Relaxed structures from a DFT study of interstitial H at the threading edge (a-type) dislocation in GaN (P63mc)

They can include metastable forms and reference structures, such as a clean host or a free molecule. Learned potentials proposed many of the starting structures, and made any amorphous part.

The defect in the perfect supercell (Ga336HN336, charge +1), relaxed in r2SCAN:
673
Lattice="17.5099 -19.2996 0 20.6935 19.2996 0 0 0 10.3674" pbc="T T T"
Ga 17.511 -17.527 0.017
Ga 22.329 -14.701 0.002
Ga 14.313 -11.935 0
Ga 17.51 -11.943 0.015
Ga 20.708 -11.935 0.001
Ga 15.918 -9.188 0.001
Ga 19.103 -9.188 0.001
Ga 3.21 1.831 0.002
Ga 34.994 1.831 0.002
Ga 33.385 4.599 0.001
Ga 15.77 -14.685 0.078
Ga 19.252 -14.683 0.077
N 17.51 -17.439 1.935
N 9.55 -9.19 1.949
N 25.47 -9.191 1.949
N 7.959 -6.433 1.948
N 11.143 -6.434 1.949
N 14.327 -6.436 1.95
N 20.693 -6.436 1.95
N 23.877 -6.434 1.949
N 27.061 -6.434 1.948
N 30.245 -6.433 1.947
N 6.368 -3.676 1.947
N 9.552 -3.677 1.948
N 12.736 -3.678 1.948
N 15.919 -3.678 1.949
N 19.102 -3.678 1.949
N 22.284 -3.678 1.948
N 25.468 -3.677 1.948
N 28.652 -3.676 1.947
N 31.836 -3.676 1.947
N 1.591 -0.909 1.943
N 4.778 -0.919 1.948
N 7.961 -0.919 1.948
N 11.145 -0.92 1.948
N 14.328 -0.92 1.948
N 17.51 -0.92 1.948
N 20.693 -0.92 1.948
N 23.876 -0.92 1.948
N 27.059 -0.919 1.948
N 30.242 -0.919 1.948
N 33.426 -0.919 1.947
N 36.612 -0.909 1.943
N 6.372 1.838 1.95
N 9.554 1.838 1.948
N 12.737 1.838 1.948
N 15.919 1.838 1.947
N 19.102 1.838 1.947
N 22.284 1.838 1.947
N 25.466 1.838 1.948
N 28.649 1.838 1.948
N 31.832 1.838 1.95
N 7.965 4.596 1.95
N 11.147 4.596 1.948
N 14.329 4.596 1.947
N 17.511 4.596 1.947
N 20.693 4.596 1.947
N 23.875 4.596 1.947
N 27.057 4.596 1.948
N 30.238 4.596 1.95
N 9.553 7.353 1.948
N 12.737 7.353 1.947
N 15.919 7.354 1.947
N 19.102 7.354 1.947
N 22.284 7.354 1.947
N 25.467 7.354 1.947
N 28.65 7.353 1.948
N 11.144 10.11 1.948
N 14.328 10.111 1.947
N 17.511 10.112 1.946
N 20.693 10.113 1.946
N 23.876 10.112 1.947
N 27.059 10.111 1.948
N 15.919 12.869 1.946
N 19.102 12.871 1.946
N 22.285 12.871 1.946
N 25.468 12.869 1.947
N 17.511 15.629 1.946
N 20.694 15.631 1.945
N 23.876 15.628 1.946
N 15.902 -14.706 1.987
N 19.117 -14.706 1.985
N 22.293 -14.704 1.953
N 17.51 -11.953 1.962
N 11.14 -11.947 1.951
N 14.324 -11.949 1.953
N 20.696 -11.949 1.953
N 23.88 -11.948 1.951
N 12.733 -9.191 1.95
N 15.918 -9.194 1.953
N 19.102 -9.194 1.953
N 22.286 -9.192 1.95
N 17.51 -6.436 1.95
N 3.191 1.84 1.951
N 35.013 1.84 1.951
N 33.42 4.595 1.953
Ga 14.296 -15.632 2.612
Ga 17.509 -15.612 2.6
Ga 20.723 -15.632 2.612
Ga 12.725 -12.863 2.593
Ga 22.295 -12.863 2.593
Ga 15.911 -12.848 2.607
Ga 19.109 -12.848 2.607
Ga 11.138 -10.107 2.589
Ga 14.322 -10.104 2.592
Ga 17.51 -10.103 2.596
Ga 20.698 -10.103 2.592
Ga 23.882 -10.107 2.589
Ga 27.064 -10.108 2.587
Ga 9.55 -7.351 2.587
Ga 12.734 -7.35 2.588
Ga 15.918 -7.35 2.59
Ga 25.47 -7.351 2.587
Ga 28.653 -7.352 2.586
Ga 19.103 -7.35 2.59
Ga 22.287 -7.35 2.588
Ga 4.777 -4.595 2.585
Ga 7.961 -4.596 2.586
Ga 11.144 -4.595 2.587
Ga 14.328 -4.595 2.587
Ga 17.511 -4.594 2.588
Ga 20.694 -4.594 2.587
Ga 23.877 -4.595 2.587
Ga 27.059 -4.595 2.586
Ga 30.242 -4.596 2.586
Ga 3.188 -1.839 2.585
Ga 6.373 -1.841 2.586
Ga 9.556 -1.84 2.587
Ga 12.738 -1.839 2.587
Ga 15.92 -1.838 2.587
Ga 19.102 -1.838 2.587
Ga 22.284 -1.838 2.587
Ga 25.466 -1.839 2.586
Ga 28.648 -1.84 2.586
Ga 31.83 -1.841 2.586
Ga 35.016 -1.839 2.585
Ga 1.605 0.92 2.585
Ga 4.789 0.914 2.59
Ga 7.968 0.917 2.587
Ga 11.149 0.918 2.587
Ga 14.33 0.919 2.586
Ga 17.511 0.919 2.586
Ga 20.693 0.919 2.586
Ga 23.874 0.919 2.586
Ga 27.055 0.918 2.586
Ga 30.235 0.917 2.587
Ga 33.414 0.913 2.59
Ga 36.598 0.92 2.585
Ga 6.382 3.675 2.591
Ga 9.56 3.675 2.588
Ga 12.74 3.676 2.586
Ga 15.921 3.676 2.586
Ga 19.102 3.676 2.586
Ga 22.283 3.676 2.586
Ga 25.464 3.676 2.586
Ga 28.643 3.676 2.588
Ga 31.821 3.675 2.591
Ga 7.967 6.435 2.589
Ga 11.148 6.434 2.587
Ga 14.329 6.434 2.586
Ga 17.511 6.434 2.586
Ga 20.693 6.434 2.586
Ga 23.874 6.434 2.586
Ga 27.056 6.434 2.587
Ga 30.237 6.435 2.589
Ga 12.737 9.191 2.586
Ga 15.919 9.191 2.585
Ga 19.102 9.191 2.585
Ga 22.284 9.191 2.585
Ga 25.466 9.191 2.586
Ga 28.649 9.192 2.587
Ga 14.327 11.948 2.585
Ga 17.51 11.948 2.585
Ga 20.693 11.948 2.585
Ga 23.876 11.948 2.585
Ga 27.06 11.948 2.586
Ga 15.916 14.704 2.585
Ga 19.101 14.705 2.584
Ga 22.285 14.705 2.585
Ga 20.693 17.462 2.584
N 12.732 -12.867 4.545
N 22.288 -12.867 4.545
N 11.142 -10.11 4.542
N 14.326 -10.111 4.545
N 17.51 -10.114 4.549
N 20.694 -10.111 4.545
N 23.878 -10.11 4.542
N 27.062 -10.109 4.54
N 9.551 -7.352 4.54
N 12.735 -7.353 4.542
N 15.919 -7.355 4.543
N 19.102 -7.356 4.543
N 22.285 -7.354 4.542
N 25.469 -7.353 4.54
N 28.653 -7.352 4.539
N 4.776 -4.593 4.538
N 7.96 -4.595 4.539
N 11.144 -4.596 4.54
N 14.327 -4.597 4.541
N 17.51 -4.598 4.541
N 20.693 -4.598 4.541
N 23.876 -4.596 4.54
N 27.06 -4.595 4.539
N 30.244 -4.595 4.539
N 3.185 -1.836 4.537
N 6.369 -1.838 4.539
N 9.553 -1.839 4.54
N 12.736 -1.84 4.54
N 15.919 -1.84 4.54
N 19.102 -1.84 4.54
N 22.284 -1.839 4.54
N 25.467 -1.839 4.539
N 28.651 -1.838 4.539
N 31.834 -1.838 4.539
N 35.019 -1.836 4.537
N 1.596 0.92 4.533
N 4.779 0.918 4.541
N 7.962 0.918 4.54
N 11.145 0.918 4.54
N 14.328 0.918 4.539
N 17.511 0.918 4.539
N 20.693 0.918 4.539
N 23.875 0.918 4.539
N 27.058 0.919 4.54
N 30.241 0.919 4.54
N 33.424 0.919 4.542
N 36.608 0.92 4.533
N 6.373 3.675 4.543
N 9.555 3.675 4.54
N 12.737 3.676 4.539
N 15.919 3.676 4.539
N 19.102 3.676 4.539
N 22.284 3.676 4.539
N 25.466 3.676 4.539
N 28.648 3.676 4.54
N 31.831 3.676 4.543
N 7.962 6.433 4.542
N 11.145 6.433 4.54
N 14.328 6.434 4.539
N 17.511 6.434 4.539
N 20.693 6.434 4.539
N 23.876 6.434 4.539
N 27.059 6.434 4.54
N 30.242 6.434 4.542
N 12.736 9.191 4.539
N 15.919 9.192 4.538
N 19.102 9.192 4.538
N 22.285 9.192 4.538
N 25.468 9.192 4.539
N 28.651 9.191 4.54
N 14.327 11.949 4.538
N 17.51 11.95 4.538
N 23.877 11.95 4.538
N 27.06 11.949 4.539
N 20.693 11.95 4.538
N 15.918 14.706 4.538
N 19.102 14.708 4.538
N 22.285 14.708 4.538
N 20.694 17.465 4.537
N 14.316 -15.626 4.554
N 17.51 -15.624 4.55
N 20.704 -15.626 4.553
N 15.916 -12.864 4.554
N 19.104 -12.864 4.553
Ga 17.51 -17.479 5.154
Ga 15.903 -14.7 5.171
Ga 19.117 -14.7 5.17
Ga 22.302 -14.702 5.186
Ga 11.135 -11.945 5.181
Ga 14.317 -11.942 5.186
Ga 17.51 -11.944 5.192
Ga 20.703 -11.942 5.186
Ga 23.885 -11.945 5.181
Ga 9.547 -9.189 5.179
Ga 12.731 -9.188 5.181
Ga 15.917 -9.188 5.184
Ga 19.103 -9.188 5.184
Ga 22.29 -9.188 5.181
Ga 25.473 -9.189 5.179
Ga 7.959 -6.433 5.178
Ga 11.142 -6.433 5.179
Ga 14.326 -6.432 5.18
Ga 17.51 -6.432 5.181
Ga 20.695 -6.432 5.18
Ga 23.878 -6.432 5.179
Ga 27.061 -6.433 5.178
Ga 30.244 -6.434 5.178
Ga 6.37 -3.678 5.178
Ga 9.553 -3.677 5.178
Ga 12.736 -3.676 5.179
Ga 15.919 -3.676 5.179
Ga 19.102 -3.676 5.179
Ga 22.285 -3.676 5.179
Ga 25.468 -3.676 5.178
Ga 28.65 -3.677 5.178
Ga 31.833 -3.678 5.177
Ga 1.595 -0.926 5.174
Ga 4.781 -0.923 5.177
Ga 7.964 -0.921 5.178
Ga 11.147 -0.92 5.178
Ga 14.329 -0.919 5.178
Ga 17.511 -0.919 5.178
Ga 20.693 -0.919 5.178
Ga 23.875 -0.919 5.178
Ga 27.057 -0.92 5.178
Ga 30.239 -0.921 5.178
Ga 33.422 -0.923 5.177
Ga 36.608 -0.926 5.174
Ga 3.194 1.832 5.181
Ga 6.377 1.837 5.18
Ga 9.558 1.838 5.179
Ga 12.739 1.838 5.178
Ga 15.92 1.838 5.178
Ga 19.102 1.838 5.178
Ga 22.283 1.838 5.178
Ga 25.465 1.838 5.178
Ga 28.646 1.838 5.179
Ga 31.827 1.837 5.18
Ga 35.009 1.832 5.181
Ga 7.969 4.596 5.18
Ga 11.149 4.596 5.178
Ga 14.33 4.596 5.178
Ga 17.511 4.596 5.178
Ga 20.692 4.596 5.178
Ga 23.874 4.596 5.178
Ga 27.054 4.596 5.178
Ga 30.234 4.596 5.18
Ga 33.412 4.598 5.186
Ga 9.557 7.354 5.179
Ga 12.738 7.353 5.178
Ga 15.92 7.353 5.177
Ga 19.102 7.353 5.177
Ga 22.283 7.353 5.177
Ga 25.465 7.353 5.178
Ga 28.647 7.354 5.179
Ga 11.145 10.11 5.178
Ga 14.328 10.11 5.177
Ga 17.51 10.11 5.177
Ga 20.693 10.11 5.177
Ga 23.875 10.11 5.177
Ga 27.058 10.11 5.178
Ga 15.918 12.866 5.177
Ga 19.101 12.866 5.176
Ga 22.285 12.866 5.176
Ga 25.468 12.866 5.177
Ga 17.508 15.621 5.176
Ga 20.693 15.621 5.176
Ga 23.879 15.621 5.176
N 17.51 -17.496 7.115
N 15.913 -14.713 7.131
N 19.108 -14.713 7.13
N 22.291 -14.705 7.139
N 14.324 -11.952 7.141
N 17.51 -11.958 7.148
N 20.697 -11.952 7.14
N 11.14 -11.948 7.135
N 23.88 -11.948 7.134
N 9.55 -9.191 7.133
N 12.734 -9.193 7.134
N 15.919 -9.196 7.137
N 19.101 -9.196 7.137
N 22.286 -9.193 7.134
N 25.47 -9.191 7.133
N 7.959 -6.433 7.131
N 11.143 -6.435 7.132
N 14.327 -6.436 7.134
N 17.51 -6.437 7.134
N 20.693 -6.436 7.134
N 23.877 -6.435 7.132
N 27.061 -6.434 7.131
N 30.245 -6.433 7.131
N 6.368 -3.676 7.131
N 9.552 -3.677 7.131
N 12.736 -3.678 7.132
N 15.919 -3.678 7.132
N 19.102 -3.678 7.132
N 22.284 -3.678 7.132
N 25.468 -3.677 7.131
N 28.652 -3.676 7.131
N 31.835 -3.676 7.13
N 1.594 -0.92 7.13
N 4.778 -0.92 7.131
N 7.961 -0.92 7.131
N 11.145 -0.92 7.131
N 14.328 -0.92 7.132
N 17.51 -0.92 7.132
N 20.693 -0.92 7.131
N 23.876 -0.92 7.131
N 27.059 -0.919 7.131
N 30.242 -0.919 7.131
N 33.426 -0.919 7.131
N 36.609 -0.92 7.13
N 3.188 1.836 7.135
N 6.371 1.837 7.133
N 9.554 1.838 7.132
N 12.737 1.838 7.131
N 15.919 1.838 7.131
N 19.102 1.838 7.131
N 22.284 1.838 7.131
N 25.467 1.838 7.131
N 28.649 1.838 7.132
N 31.832 1.838 7.133
N 35.016 1.836 7.135
N 7.964 4.596 7.133
N 11.146 4.596 7.132
N 14.329 4.596 7.131
N 17.511 4.596 7.131
N 20.693 4.596 7.131
N 23.875 4.596 7.131
N 27.057 4.596 7.132
N 30.239 4.596 7.133
N 33.422 4.595 7.138
N 9.553 7.353 7.132
N 12.737 7.353 7.131
N 15.919 7.354 7.13
N 19.102 7.354 7.13
N 22.284 7.354 7.13
N 25.467 7.354 7.131
N 28.65 7.353 7.132
N 11.144 10.11 7.131
N 14.327 10.111 7.13
N 17.511 10.112 7.13
N 20.693 10.112 7.13
N 23.876 10.112 7.13
N 27.059 10.11 7.131
N 15.918 12.868 7.13
N 19.102 12.87 7.13
N 22.285 12.869 7.13
N 25.468 12.868 7.13
N 17.509 15.625 7.13
N 20.694 15.627 7.129
N 23.878 15.625 7.13
Ga 17.51 -15.668 7.631
Ga 14.311 -15.628 7.767
Ga 20.709 -15.628 7.766
Ga 12.724 -12.865 7.776
Ga 15.908 -12.866 7.771
Ga 19.112 -12.865 7.77
Ga 22.296 -12.864 7.775
Ga 11.139 -10.107 7.772
Ga 14.324 -10.105 7.774
Ga 17.51 -10.108 7.777
Ga 20.697 -10.105 7.773
Ga 23.881 -10.107 7.772
Ga 27.064 -10.108 7.771
Ga 9.55 -7.352 7.771
Ga 12.734 -7.351 7.772
Ga 15.919 -7.351 7.773
Ga 19.102 -7.351 7.773
Ga 22.287 -7.351 7.772
Ga 25.47 -7.351 7.771
Ga 28.653 -7.352 7.77
Ga 4.778 -4.597 7.769
Ga 7.961 -4.596 7.77
Ga 11.145 -4.595 7.77
Ga 14.328 -4.595 7.771
Ga 17.511 -4.595 7.771
Ga 20.693 -4.595 7.771
Ga 23.876 -4.595 7.771
Ga 27.059 -4.596 7.77
Ga 30.242 -4.596 7.769
Ga 3.19 -1.843 7.766
Ga 6.374 -1.841 7.769
Ga 9.556 -1.84 7.77
Ga 12.738 -1.839 7.77
Ga 15.92 -1.838 7.77
Ga 19.102 -1.838 7.77
Ga 22.284 -1.838 7.77
Ga 25.466 -1.839 7.77
Ga 28.648 -1.84 7.77
Ga 31.83 -1.841 7.769
Ga 35.013 -1.843 7.766
Ga 1.606 0.908 7.759
Ga 4.788 0.913 7.769
Ga 7.968 0.916 7.77
Ga 11.149 0.918 7.77
Ga 14.33 0.919 7.77
Ga 17.511 0.919 7.77
Ga 20.693 0.919 7.77
Ga 23.874 0.919 7.77
Ga 27.055 0.918 7.77
Ga 30.236 0.917 7.77
Ga 33.415 0.914 7.769
Ga 36.598 0.908 7.759
Ga 6.381 3.674 7.771
Ga 9.56 3.675 7.771
Ga 12.74 3.676 7.77
Ga 15.921 3.676 7.77
Ga 19.102 3.676 7.769
Ga 22.283 3.676 7.769
Ga 25.464 3.676 7.77
Ga 28.644 3.676 7.771
Ga 31.822 3.674 7.771
Ga 7.967 6.434 7.772
Ga 11.148 6.434 7.77
Ga 14.329 6.434 7.769
Ga 17.511 6.434 7.769
Ga 20.693 6.434 7.769
Ga 23.874 6.434 7.769
Ga 27.056 6.434 7.77
Ga 30.237 6.434 7.772
Ga 12.737 9.191 7.77
Ga 15.919 9.191 7.769
Ga 19.102 9.191 7.769
Ga 22.284 9.191 7.769
Ga 25.466 9.191 7.769
Ga 28.649 9.191 7.771
Ga 14.326 11.947 7.769
Ga 17.51 11.947 7.769
Ga 20.693 11.947 7.769
Ga 23.877 11.947 7.769
Ga 27.06 11.948 7.769
Ga 15.915 14.703 7.769
Ga 19.101 14.703 7.768
Ga 22.286 14.703 7.768
Ga 20.693 17.458 7.765
H 17.513 -14.498 9.389
N 14.287 -15.634 9.726
N 20.732 -15.634 9.725
N 17.511 -15.488 9.678
N 12.731 -12.867 9.73
N 15.915 -12.886 9.739
N 19.105 -12.885 9.736
N 22.289 -12.867 9.729
N 11.142 -10.109 9.726
N 14.327 -10.11 9.727
N 17.51 -10.12 9.732
N 20.693 -10.11 9.727
N 23.878 -10.109 9.725
N 27.062 -10.109 9.724
N 9.551 -7.352 9.724
N 12.735 -7.353 9.725
N 15.919 -7.357 9.726
N 19.101 -7.357 9.726
N 22.285 -7.354 9.725
N 25.469 -7.353 9.724
N 28.653 -7.352 9.723
N 4.774 -4.591 9.722
N 7.96 -4.595 9.723
N 11.144 -4.596 9.724
N 14.328 -4.598 9.724
N 17.51 -4.598 9.725
N 20.693 -4.598 9.724
N 23.876 -4.596 9.724
N 27.06 -4.596 9.723
N 30.244 -4.595 9.722
N 3.183 -1.829 9.721
N 6.37 -1.839 9.723
N 9.554 -1.839 9.723
N 12.737 -1.84 9.723
N 15.919 -1.84 9.723
N 19.102 -1.84 9.723
N 22.284 -1.84 9.723
N 25.467 -1.839 9.723
N 28.65 -1.839 9.723
N 31.833 -1.839 9.722
N 35.021 -1.828 9.721
N 1.591 0.949 9.718
N 4.783 0.916 9.723
N 7.965 0.917 9.724
N 11.146 0.917 9.723
N 14.329 0.918 9.723
N 17.511 0.918 9.723
N 20.693 0.918 9.723
N 23.875 0.918 9.723
N 27.057 0.918 9.723
N 30.239 0.917 9.723
N 33.421 0.916 9.723
N 36.614 0.949 9.718
N 6.385 3.672 9.724
N 9.559 3.675 9.723
N 12.739 3.676 9.723
N 15.92 3.676 9.723
N 19.102 3.676 9.723
N 22.284 3.676 9.723
N 25.465 3.676 9.723
N 28.645 3.675 9.724
N 31.819 3.672 9.724
N 7.963 6.433 9.725
N 11.145 6.434 9.723
N 14.328 6.434 9.723
N 17.511 6.434 9.722
N 20.693 6.434 9.722
N 23.875 6.434 9.723
N 27.058 6.434 9.723
N 30.241 6.434 9.725
N 12.736 9.191 9.723
N 15.919 9.192 9.722
N 19.102 9.193 9.722
N 22.285 9.193 9.722
N 25.467 9.192 9.723
N 28.651 9.192 9.724
N 14.327 11.95 9.722
N 27.06 11.95 9.723
N 17.511 11.951 9.722
N 20.693 11.951 9.722
N 23.876 11.951 9.722
N 15.919 14.709 9.722
N 19.102 14.711 9.721
N 22.285 14.711 9.721
N 20.694 17.474 9.72
Ga 11.132 -11.943 10.365
Ga 23.888 -11.943 10.366
Ga 9.547 -9.188 10.363
Ga 12.73 -9.187 10.365
Ga 22.29 -9.186 10.365
Ga 25.473 -9.188 10.363
Ga 7.959 -6.433 10.362
Ga 11.142 -6.433 10.363
Ga 14.327 -6.433 10.364
Ga 17.51 -6.432 10.365
Ga 20.694 -6.433 10.364
Ga 23.878 -6.432 10.363
Ga 27.061 -6.433 10.362
Ga 30.244 -6.434 10.361
Ga 6.37 -3.679 10.361
Ga 9.553 -3.677 10.362
Ga 12.736 -3.677 10.362
Ga 15.919 -3.676 10.363
Ga 19.102 -3.676 10.363
Ga 22.285 -3.676 10.362
Ga 25.468 -3.676 10.362
Ga 28.65 -3.677 10.361
Ga 31.833 -3.679 10.361
Ga 1.596 -0.923 10.36
Ga 4.784 -0.924 10.363
Ga 7.965 -0.922 10.362
Ga 11.147 -0.92 10.362
Ga 14.329 -0.919 10.362
Ga 17.511 -0.919 10.362
Ga 20.693 -0.919 10.362
Ga 23.875 -0.919 10.362
Ga 27.057 -0.92 10.362
Ga 30.238 -0.922 10.362
Ga 33.419 -0.924 10.362
Ga 36.608 -0.923 10.36
Ga 6.381 1.834 10.364
Ga 9.559 1.837 10.363
Ga 12.739 1.838 10.362
Ga 15.92 1.838 10.362
Ga 19.102 1.838 10.362
Ga 22.283 1.838 10.361
Ga 25.464 1.838 10.362
Ga 28.644 1.837 10.362
Ga 31.822 1.834 10.364
Ga 7.976 4.596 10.364
Ga 11.151 4.596 10.362
Ga 14.33 4.596 10.362
Ga 17.511 4.596 10.361
Ga 20.692 4.596 10.361
Ga 23.873 4.596 10.361
Ga 27.052 4.596 10.362
Ga 30.227 4.597 10.364
Ga 9.558 7.354 10.363
Ga 12.739 7.354 10.362
Ga 15.92 7.353 10.361
Ga 19.102 7.353 10.361
Ga 22.283 7.353 10.361
Ga 25.465 7.354 10.362
Ga 28.646 7.355 10.363
Ga 11.146 10.11 10.362
Ga 14.328 10.11 10.361
Ga 17.511 10.11 10.361
Ga 20.693 10.11 10.361
Ga 23.875 10.111 10.361
Ga 27.058 10.111 10.362
Ga 15.918 12.867 10.361
Ga 19.102 12.867 10.36
Ga 22.285 12.867 10.36
Ga 25.468 12.867 10.361
Ga 17.509 15.624 10.36
Ga 20.693 15.624 10.36
Ga 23.878 15.624 10.36
